Relaxed structures from a DFT study of atomic C adsorbed on Ru(0001) precovered with 3.9 CO per nm²

They can include metastable forms and reference structures, such as a clean host or a free molecule. Learned potentials proposed many of the starting structures, and made any amorphous part.

A slab (C5O4Ru64), relaxed in rev-vdW-DF2 with the first 32 atoms held:
73
Lattice="10.8425 0 0 -5.4212 9.3898 0 0 0 22.5" pbc="T T F"
Ru 0 1.565 6
Ru 2.711 1.565 6
Ru 5.421 1.565 6
Ru 8.132 1.565 6
Ru -1.355 3.912 6
Ru 1.355 3.912 6
Ru 4.066 3.912 6
Ru 6.777 3.912 6
Ru -2.711 6.26 6
Ru 0 6.26 6
Ru 2.711 6.26 6
Ru 5.421 6.26 6
Ru -4.066 8.607 6
Ru -1.355 8.607 6
Ru 1.355 8.607 6
Ru 4.066 8.607 6
Ru 1.355 0.783 8.138
Ru 4.066 0.783 8.138
Ru 6.777 0.783 8.138
Ru 9.487 0.783 8.138
Ru 0 3.13 8.138
Ru 2.711 3.13 8.138
Ru 5.421 3.13 8.138
Ru 8.132 3.13 8.138
Ru -1.355 5.477 8.138
Ru 1.355 5.477 8.138
Ru 4.066 5.477 8.138
Ru 6.777 5.477 8.138
Ru -2.711 7.825 8.138
Ru 0 7.825 8.138
Ru 2.711 7.825 8.138
Ru 5.421 7.825 8.138
Ru 0.017 1.569 10.247
Ru -2.689 6.263 10.248
Ru 2.718 1.547 10.262
Ru 5.422 1.555 10.272
Ru 8.132 1.566 10.269
Ru -1.354 3.907 10.279
Ru 1.356 3.91 10.275
Ru 4.081 3.919 10.259
Ru 6.783 3.905 10.268
Ru 0.005 6.253 10.276
Ru 2.719 6.254 10.261
Ru 5.415 6.261 10.268
Ru -4.056 8.604 10.274
Ru -1.363 8.611 10.264
Ru 1.377 8.61 10.256
Ru 4.067 8.595 10.267
Ru 1.371 0.754 12.318
Ru 4.07 0.784 12.318
Ru 6.777 0.801 12.332
Ru 5.437 3.112 12.33
Ru 8.132 3.128 12.321
Ru -0.005 3.153 12.331
Ru -1.334 5.454 12.332
Ru -2.721 7.847 12.322
Ru 5.477 7.856 12.31
Ru 2.717 3.078 12.428
Ru 1.282 5.431 12.393
Ru 4.146 5.428 12.391
Ru -0.035 7.854 12.428
Ru 2.711 7.914 12.388
Ru 9.505 0.792 12.46
Ru 6.793 5.491 12.457
C 2.737 6.272 13.368
C 2.705 2.954 14.322
C 6.833 5.538 14.349
C -0.166 7.916 14.32
C 9.526 0.83 14.352
O 9.535 0.851 15.508
O 2.695 2.888 15.476
O 6.852 5.567 15.505
O -0.238 7.946 15.474

A slab (C5O4Ru64), relaxed in rev-vdW-DF2 with the first 32 atoms held:
73
Lattice="10.8425 0 0 -5.4212 9.3898 0 0 0 22.5" pbc="T T F"
Ru 0 1.565 6
Ru 2.711 1.565 6
Ru 5.421 1.565 6
Ru 8.132 1.565 6
Ru -1.355 3.912 6
Ru 1.355 3.912 6
Ru 4.066 3.912 6
Ru 6.777 3.912 6
Ru -2.711 6.26 6
Ru 0 6.26 6
Ru 2.711 6.26 6
Ru 5.421 6.26 6
Ru -4.066 8.607 6
Ru -1.355 8.607 6
Ru 1.355 8.607 6
Ru 4.066 8.607 6
Ru 1.355 0.783 8.138
Ru 4.066 0.783 8.138
Ru 6.777 0.783 8.138
Ru 9.487 0.783 8.138
Ru 0 3.13 8.138
Ru 2.711 3.13 8.138
Ru 5.421 3.13 8.138
Ru 8.132 3.13 8.138
Ru -1.355 5.477 8.138
Ru 1.355 5.477 8.138
Ru 4.066 5.477 8.138
Ru 6.777 5.477 8.138
Ru -2.711 7.825 8.138
Ru 0 7.825 8.138
Ru 2.711 7.825 8.138
Ru 5.421 7.825 8.138
Ru -2.69 6.263 10.25
Ru 5.433 1.545 10.257
Ru 0.011 1.565 10.252
Ru 2.727 1.558 10.277
Ru 8.127 1.57 10.267
Ru -1.357 3.904 10.28
Ru 1.368 3.907 10.297
Ru 4.068 3.924 10.252
Ru 6.793 3.905 10.254
Ru 0.004 6.247 10.273
Ru 2.722 6.255 10.271
Ru 5.415 6.254 10.263
Ru -4.057 8.6 10.265
Ru -1.365 8.611 10.264
Ru 1.375 8.614 10.264
Ru 4.075 8.593 10.269
Ru 1.38 0.779 12.32
Ru 4.042 0.774 12.321
Ru 6.792 0.772 12.329
Ru 0.015 3.139 12.334
Ru 2.704 3.072 12.32
Ru 8.154 3.129 12.327
Ru -1.334 5.447 12.332
Ru -2.724 7.856 12.319
Ru 5.479 7.853 12.312
Ru 5.42 3.092 12.448
Ru 1.279 5.426 12.395
Ru 4.151 5.424 12.392
Ru -0.035 7.848 12.427
Ru 2.713 7.901 12.386
Ru 9.498 0.788 12.46
Ru 6.81 5.504 12.452
C 2.746 6.242 13.368
C 5.389 2.842 14.325
C 6.955 5.675 14.332
C -0.189 7.905 14.317
C 9.51 0.826 14.351
O 9.513 0.846 15.508
O 5.382 2.702 15.474
O 7.033 5.769 15.483
O -0.275 7.933 15.47

A slab (C5O4Ru64), relaxed in rev-vdW-DF2 with the first 32 atoms held:
73
Lattice="10.8425 0 0 -5.4212 9.3898 0 0 0 22.5" pbc="T T F"
Ru 0 1.565 6
Ru 2.711 1.565 6
Ru 5.421 1.565 6
Ru 8.132 1.565 6
Ru -1.355 3.912 6
Ru 1.355 3.912 6
Ru 4.066 3.912 6
Ru 6.777 3.912 6
Ru -2.711 6.26 6
Ru 0 6.26 6
Ru 2.711 6.26 6
Ru 5.421 6.26 6
Ru -4.066 8.607 6
Ru -1.355 8.607 6
Ru 1.355 8.607 6
Ru 4.066 8.607 6
Ru 1.355 0.783 8.138
Ru 4.066 0.783 8.138
Ru 6.777 0.783 8.138
Ru 9.487 0.783 8.138
Ru 0 3.13 8.138
Ru 2.711 3.13 8.138
Ru 5.421 3.13 8.138
Ru 8.132 3.13 8.138
Ru -1.355 5.477 8.138
Ru 1.355 5.477 8.138
Ru 4.066 5.477 8.138
Ru 6.777 5.477 8.138
Ru -2.711 7.825 8.138
Ru 0 7.825 8.138
Ru 2.711 7.825 8.138
Ru 5.421 7.825 8.138
Ru 2.724 1.544 10.262
Ru 0.018 1.571 10.252
Ru 5.424 1.551 10.262
Ru 8.13 1.564 10.269
Ru -1.344 3.897 10.259
Ru 1.351 3.916 10.271
Ru 4.075 3.914 10.266
Ru 6.79 3.913 10.279
Ru -2.701 6.265 10.251
Ru 0.017 6.256 10.262
Ru 2.709 6.251 10.264
Ru 5.426 6.258 10.298
Ru -4.056 8.61 10.284
Ru -1.364 8.606 10.251
Ru 1.376 8.61 10.259
Ru 4.067 8.592 10.257
Ru 1.375 0.759 12.319
Ru 4.07 0.779 12.318
Ru 6.777 0.807 12.33
Ru 0.009 3.13 12.327
Ru 5.446 3.128 12.331
Ru 8.115 3.116 12.319
Ru 6.768 5.49 12.332
Ru -2.732 7.834 12.327
Ru 5.481 7.841 12.318
Ru 2.715 3.076 12.428
Ru 1.297 5.436 12.399
Ru 4.163 5.42 12.396
Ru -0.024 7.868 12.419
Ru 2.72 7.911 12.39
Ru 9.506 0.788 12.458
Ru -1.363 5.446 12.453
C 2.738 6.271 13.371
C 9.53 0.832 14.349
C 2.698 2.951 14.323
C -1.479 5.242 14.332
C -0.034 8.091 14.305
O 9.54 0.859 15.506
O 2.687 2.884 15.477
O -1.539 5.121 15.481
O -0.037 8.208 15.455

A slab (C5O4Ru64), relaxed in rev-vdW-DF2 with the first 32 atoms held:
73
Lattice="10.8425 0 0 -5.4212 9.3898 0 0 0 22.5" pbc="T T F"
Ru 0 1.565 6
Ru 2.711 1.565 6
Ru 5.421 1.565 6
Ru 8.132 1.565 6
Ru -1.355 3.912 6
Ru 1.355 3.912 6
Ru 4.066 3.912 6
Ru 6.777 3.912 6
Ru -2.711 6.26 6
Ru 0 6.26 6
Ru 2.711 6.26 6
Ru 5.421 6.26 6
Ru -4.066 8.607 6
Ru -1.355 8.607 6
Ru 1.355 8.607 6
Ru 4.066 8.607 6
Ru 1.355 0.783 8.138
Ru 4.066 0.783 8.138
Ru 6.777 0.783 8.138
Ru 9.487 0.783 8.138
Ru 0 3.13 8.138
Ru 2.711 3.13 8.138
Ru 5.421 3.13 8.138
Ru 8.132 3.13 8.138
Ru -1.355 5.477 8.138
Ru 1.355 5.477 8.138
Ru 4.066 5.477 8.138
Ru 6.777 5.477 8.138
Ru -2.711 7.825 8.138
Ru 0 7.825 8.138
Ru 2.711 7.825 8.138
Ru 5.421 7.825 8.138
Ru 8.134 1.555 10.245
Ru -1.335 3.914 10.242
Ru 6.775 3.91 10.245
Ru -0.003 1.566 10.29
Ru 2.716 1.56 10.285
Ru 5.446 1.571 10.279
Ru 1.362 3.904 10.264
Ru 4.071 3.905 10.26
Ru -2.709 6.246 10.289
Ru 0.004 6.262 10.265
Ru 2.716 6.259 10.254
Ru 5.429 6.264 10.266
Ru -4.06 8.603 10.262
Ru -1.353 8.61 10.287
Ru 1.358 8.604 10.26
Ru 4.082 8.602 10.264
Ru 4.113 0.808 12.324
Ru 6.761 0.784 12.321
Ru 9.463 0.817 12.311
Ru 0.004 3.104 12.329
Ru 2.713 3.1 12.332
Ru 5.42 3.107 12.316
Ru 6.796 5.433 12.313
Ru -1.37 5.489 12.327
Ru -0.021 7.841 12.327
Ru 1.364 0.876 12.396
Ru 1.332 5.457 12.437
Ru 4.097 5.451 12.444
Ru -2.628 7.781 12.392
Ru 5.36 7.788 12.387
Ru 2.71 7.859 12.448
Ru 8.137 3.134 12.459
C -4.069 8.603 13.376
C 8.125 3.153 14.349
C 1.038 5.282 14.301
C 4.314 5.256 14.315
C 2.654 8.106 14.324
O 0.876 5.183 15.443
O 8.121 3.168 15.506
O 4.436 5.154 15.461
O 2.629 8.241 15.473

A slab (C5O4Ru64), relaxed in rev-vdW-DF2 with the first 32 atoms held:
73
Lattice="10.8425 0 0 -5.4212 9.3898 0 0 0 22.5" pbc="T T F"
Ru 0 1.565 6
Ru 2.711 1.565 6
Ru 5.421 1.565 6
Ru 8.132 1.565 6
Ru -1.355 3.912 6
Ru 1.355 3.912 6
Ru 4.066 3.912 6
Ru 6.777 3.912 6
Ru -2.711 6.26 6
Ru 0 6.26 6
Ru 2.711 6.26 6
Ru 5.421 6.26 6
Ru -4.066 8.607 6
Ru -1.355 8.607 6
Ru 1.355 8.607 6
Ru 4.066 8.607 6
Ru 1.355 0.783 8.138
Ru 4.066 0.783 8.138
Ru 6.777 0.783 8.138
Ru 9.487 0.783 8.138
Ru 0 3.13 8.138
Ru 2.711 3.13 8.138
Ru 5.421 3.13 8.138
Ru 8.132 3.13 8.138
Ru -1.355 5.477 8.138
Ru 1.355 5.477 8.138
Ru 4.066 5.477 8.138
Ru 6.777 5.477 8.138
Ru -2.711 7.825 8.138
Ru 0 7.825 8.138
Ru 2.711 7.825 8.138
Ru 5.421 7.825 8.138
Ru 2.724 1.564 10.247
Ru 5.42 1.565 10.247
Ru 1.348 3.916 10.249
Ru 4.073 3.901 10.248
Ru 6.797 3.915 10.249
Ru 4.072 8.603 10.245
Ru 0.015 1.564 10.285
Ru 8.126 1.56 10.289
Ru -1.352 3.897 10.27
Ru 2.719 6.247 10.285
Ru 5.418 6.245 10.288
Ru -2.716 6.263 10.272
Ru 0.015 6.264 10.27
Ru -4.055 8.617 10.288
Ru -1.348 8.588 10.25
Ru 1.357 8.614 10.288
Ru 1.383 0.795 12.325
Ru 6.754 0.794 12.322
Ru -0.015 3.111 12.327
Ru 8.15 3.108 12.33
Ru 4.068 5.445 12.326
Ru 1.363 5.499 12.327
Ru 6.771 5.501 12.328
Ru -2.735 7.816 12.328
Ru 0.028 7.818 12.33
Ru 4.065 0.726 12.443
Ru 9.491 0.869 12.394
Ru 2.673 3.151 12.431
Ru 5.468 3.157 12.443
Ru -1.352 5.474 12.447
Ru 2.637 7.777 12.394
Ru 5.495 7.782 12.388
C 4.065 8.607 13.383
C 4.061 0.439 14.313
C 2.426 3.281 14.304
C 5.696 3.27 14.317
C -1.363 5.474 14.339
O 4.057 0.279 15.46
O 2.294 3.348 15.452
O 5.821 3.331 15.466
O -1.372 5.474 15.496
